Relaxed structures: Pa-3 CoS2(100) on I-4 Cu2ZnSnSe4(100)

2 cells of CoS2(100) on 1 of Cu2ZnSnSe4(100), with [010] along [010]; the film is strained by +3.2% and +2.9% in the plane and −3.4% along its normal. The learned potential PET-MAD placed the film on the substrate, for up to three pairs of terminations. DFT then relaxed up to 6 Å on each side of the interface, with the rest of the substrate held and the rest of the film rigid, and the same atoms of each slab alone.

The interface (20 Co, 16 Cu, 40 S, 32 Se, 8 Sn and 8 Zn atoms), relaxed in r2SCAN+rVV10:
124
Lattice="5.6784 0 0 0 11.3305 0 0 0 50.4" pbc="T T F"
Se 0.955 10.595 7.343
Se 4.841 0.908 7.47
Sn 0.591 3.031 8.553
Zn 2.81 0.097 8.854
Cu 0.47 9.152 9.073
Cu 2.75 5.533 9.716
Se 1.232 7.155 10.138
Se 4.369 4.069 10.248
Se 4.255 9.961 10.225
Se 1.506 1.418 10.422
Cu 5.67 11.322 11.637
Cu 2.875 2.86 11.714
Zn 5.605 5.606 11.668
Sn 2.828 8.493 11.725
Se 4.205 1.359 13.017
Se 1.518 4.307 13.062
Se 4.312 7.024 13.213
Se 1.321 9.972 13.168
Zn 2.839 0 14.535
Sn 0 2.833 14.535
Cu 2.839 5.665 14.535
Cu 0 8.498 14.535
Se 1.366 7.024 15.856
Se 4.357 9.972 15.901
Se 4.161 4.307 16.008
Se 1.473 1.359 16.052
Cu 0 0 17.374
Cu 2.839 2.833 17.374
Zn 0 5.665 17.374
Sn 2.839 8.498 17.374
Se 4.205 1.359 18.695
Se 1.518 4.307 18.74
Se 1.321 9.972 18.847
Se 4.312 7.024 18.892
Zn 2.839 0 20.213
Sn 0 2.833 20.213
Cu 2.839 5.665 20.213
Cu 0 8.498 20.213
Se 1.366 7.024 21.535
Se 4.357 9.972 21.579
Se 1.473 1.359 21.731
Se 4.161 4.307 21.686
Cu 0 0 23.052
Cu 2.839 2.833 23.052
Zn 0 5.665 23.052
Sn 2.839 8.498 23.052
Se 4.205 1.359 24.374
Se 1.518 4.307 24.419
Se 1.376 10.015 24.533
Se 4.319 7.078 24.561
Cu 2.744 5.792 25.848
Sn 0.042 2.769 25.899
Cu 5.532 8.681 25.884
Zn 3.024 11.252 25.936
Se 1.297 7.226 27.09
Se 4.177 4.38 27.165
Se 1.501 1.163 27.408
Se 4.433 10.056 27.518
Cu 2.671 3.014 28.22
Zn 5.593 5.935 28.606
Sn 2.365 8.986 28.845
Cu 0.578 10.969 29.142
Se 1.144 4.037 29.585
Se 3.415 6.706 29.639
S 0.254 0.81 31.129
S 4.424 3.71 31.229
S 4.463 9.344 31.228
S 0.333 6.548 31.305
Co 0.931 10.036 31.821
Co 3.844 1.579 31.866
Co 0.89 4.397 31.882
Co 3.896 7.204 31.891
S 1.576 2.147 32.282
S 3.19 10.652 32.316
S 3.17 4.961 32.415
S 1.627 7.833 32.396
S 0.345 10.665 33.939
S 4.432 2.161 33.962
S 0.35 4.98 33.954
S 4.431 7.829 33.955
Co 0.96 1.551 34.502
Co 3.79 4.381 34.542
Co 0.991 7.227 34.535
Co 3.802 10.065 34.522
S 3.189 0.942 35.124
S 1.585 3.752 35.123
S 3.188 6.604 35.134
S 1.584 9.461 35.124
S 0.344 0.94 36.649
S 4.428 3.772 36.649
S 0.344 6.605 36.649
S 4.428 9.438 36.649
Co 3.805 1.561 37.233
Co 0.966 4.394 37.233
Co 3.805 7.226 37.233
Co 0.966 10.059 37.233
S 1.589 2.182 37.816
S 3.183 5.015 37.816
S 1.589 7.848 37.816
S 3.183 10.68 37.816
S 4.428 2.182 39.309
S 0.344 5.015 39.309
S 4.428 7.848 39.309
S 0.344 10.68 39.309
Co 0.966 1.561 39.893
Co 3.805 4.394 39.893
Co 0.966 7.226 39.893
Co 3.805 10.059 39.893
S 3.183 0.94 40.476
S 1.589 3.772 40.476
S 3.183 6.605 40.476
S 1.589 9.438 40.476
S 0.344 0.94 41.969
S 4.428 3.772 41.969
S 0.344 6.605 41.969
S 4.428 9.438 41.969
Co 3.805 1.561 42.553
Co 0.966 4.394 42.553
Co 3.805 7.226 42.553
Co 0.966 10.059 42.553
S 1.589 2.182 43.136
S 3.183 5.015 43.136
S 1.589 7.848 43.136
S 3.183 10.68 43.136

The strained slab of Pa-3 CoS2(100) alone (20 Co and 40 S atoms), relaxed in r2SCAN+rVV10:
60
Lattice="5.6784 0 0 0 11.3305 0 0 0 25.6" pbc="T T F"
S 0.298 0.831 6.768
S 4.456 3.664 6.764
S 0.299 6.496 6.767
S 4.457 9.329 6.766
Co 3.871 1.547 7.46
Co 0.884 4.378 7.458
Co 3.871 7.211 7.459
Co 0.884 10.043 7.46
S 1.567 2.137 7.862
S 3.188 4.969 7.86
S 1.567 7.802 7.861
S 3.189 10.635 7.861
S 4.426 2.164 9.541
S 0.33 4.996 9.54
S 4.426 7.829 9.54
S 0.331 10.661 9.541
Co 0.962 1.552 10.103
Co 3.794 4.385 10.102
Co 0.962 7.218 10.103
Co 3.795 10.05 10.103
S 3.179 0.937 10.692
S 1.577 3.77 10.692
S 3.179 6.602 10.692
S 1.578 9.434 10.693
S 0.336 0.92 12.217
S 4.42 3.753 12.217
S 0.336 6.586 12.217
S 4.42 9.418 12.217
Co 3.798 1.542 12.8
Co 0.958 4.374 12.8
Co 3.798 7.207 12.8
Co 0.958 10.04 12.8
S 1.581 2.163 13.383
S 3.175 4.996 13.383
S 1.581 7.828 13.383
S 3.175 10.661 13.383
S 4.42 2.163 14.877
S 0.336 4.996 14.877
S 4.42 7.828 14.877
S 0.336 10.661 14.877
Co 0.958 1.542 15.46
Co 3.798 4.374 15.46
Co 0.958 7.207 15.46
Co 3.798 10.04 15.46
S 3.175 0.92 16.044
S 1.581 3.753 16.044
S 3.175 6.586 16.044
S 1.581 9.418 16.044
S 0.336 0.92 17.537
S 4.42 3.753 17.537
S 0.336 6.586 17.537
S 4.42 9.418 17.537
Co 3.798 1.542 18.12
Co 0.958 4.374 18.12
Co 3.798 7.207 18.12
Co 0.958 10.04 18.12
S 1.581 2.163 18.704
S 3.175 4.996 18.704
S 1.581 7.828 18.704
S 3.175 10.661 18.704

The interface (20 Co, 16 Cu, 40 S, 32 Se, 8 Sn and 8 Zn atoms), relaxed in r2SCAN+rVV10:
124
Lattice="5.6784 0 0 0 11.3305 0 0 0 50.4" pbc="T T F"
Se 1.311 4.441 7.005
Se 4.395 1.289 7.083
Sn 0.035 2.936 8.468
Cu 2.566 5.009 8.795
Zn 3.072 0.709 8.853
Cu 0.001 8.505 9.704
Se 1.52 6.89 10.001
Se 4.139 10.083 10.045
Se 1.338 1.431 10.237
Se 4.228 4.235 10.205
Cu 2.819 2.809 11.538
Zn 5.675 5.664 11.546
Cu 5.63 11.252 11.539
Sn 2.82 8.485 11.58
Se 4.205 1.359 12.887
Se 1.518 4.307 12.932
Se 1.321 9.972 13.038
Se 4.312 7.024 13.083
Zn 2.839 0 14.405
Sn 0 2.833 14.405
Cu 2.839 5.665 14.405
Cu 0 8.498 14.405
Se 1.366 7.024 15.726
Se 4.357 9.972 15.771
Se 1.473 1.359 15.922
Se 4.161 4.307 15.877
Cu 0 0 17.244
Cu 2.839 2.833 17.244
Zn 0 5.665 17.244
Sn 2.839 8.498 17.244
Se 4.205 1.359 18.565
Se 1.518 4.307 18.61
Se 1.321 9.972 18.717
Se 4.312 7.024 18.761
Zn 2.839 0 20.083
Sn 0 2.833 20.083
Cu 2.839 5.665 20.083
Cu 0 8.498 20.083
Se 1.366 7.024 21.404
Se 4.357 9.972 21.449
Se 1.473 1.359 21.601
Se 4.161 4.307 21.556
Cu 0 0 22.922
Cu 2.839 2.833 22.922
Zn 0 5.665 22.922
Sn 2.839 8.498 22.922
Se 4.205 1.359 24.244
Se 1.518 4.307 24.288
Se 4.331 7.005 24.436
Se 1.272 9.952 24.376
Zn 2.777 0.005 25.707
Sn 5.631 2.882 25.757
Cu 2.99 5.519 25.78
Cu 0.033 8.447 25.814
Se 1.54 7.016 27.008
Se 4.165 9.86 27.02
Se 1.617 1.549 27.241
Se 4.102 4.111 27.377
Cu 0.132 11.2 27.874
Zn 5.415 5.919 28.089
Sn 2.764 8.509 28.83
Cu 1.621 0.976 29.584
Se 4.79 7.293 29.907
Se 0.956 10.065 29.855
S 2.043 1.826 31.54
S 3.542 4.56 31.509
S 2.029 7.424 31.597
S 3.639 10.254 31.562
Co 4.16 6.706 32.133
Co 4.203 1.071 32.219
Co 1.427 3.926 32.21
Co 1.435 9.591 32.188
S 4.833 3.316 32.637
S 0.774 0.501 32.707
S 0.746 6.112 32.66
S 4.852 9.008 32.726
S 3.607 6.13 34.235
S 3.597 0.469 34.303
S 2.016 3.299 34.302
S 1.995 8.98 34.255
Co 4.226 3.914 34.848
Co 1.371 6.742 34.842
Co 1.391 1.089 34.859
Co 4.218 9.586 34.863
S 4.835 7.362 35.429
S 0.763 10.202 35.447
S 4.84 1.693 35.461
S 0.763 4.519 35.457
S 2.004 1.697 36.976
S 3.598 4.53 36.976
S 2.004 7.362 36.976
S 3.598 10.195 36.976
Co 4.221 1.076 37.559
Co 1.381 3.908 37.559
Co 4.221 6.741 37.559
Co 1.381 9.574 37.559
S 0.759 0.454 38.143
S 4.843 3.287 38.143
S 0.759 6.12 38.143
S 4.843 8.952 38.143
S 3.598 0.454 39.636
S 2.004 3.287 39.636
S 3.598 6.12 39.636
S 2.004 8.952 39.636
Co 1.381 1.076 40.219
Co 4.221 3.908 40.219
Co 1.381 6.741 40.219
Co 4.221 9.574 40.219
S 4.843 1.697 40.803
S 0.759 4.53 40.803
S 4.843 7.362 40.803
S 0.759 10.195 40.803
S 2.004 1.697 42.296
S 3.598 4.53 42.296
S 2.004 7.362 42.296
S 3.598 10.195 42.296
Co 4.221 1.076 42.879
Co 1.381 3.908 42.879
Co 4.221 6.741 42.879
Co 1.381 9.574 42.879
S 0.759 0.454 43.463
S 4.843 3.287 43.463
S 0.759 6.12 43.463
S 4.843 8.952 43.463
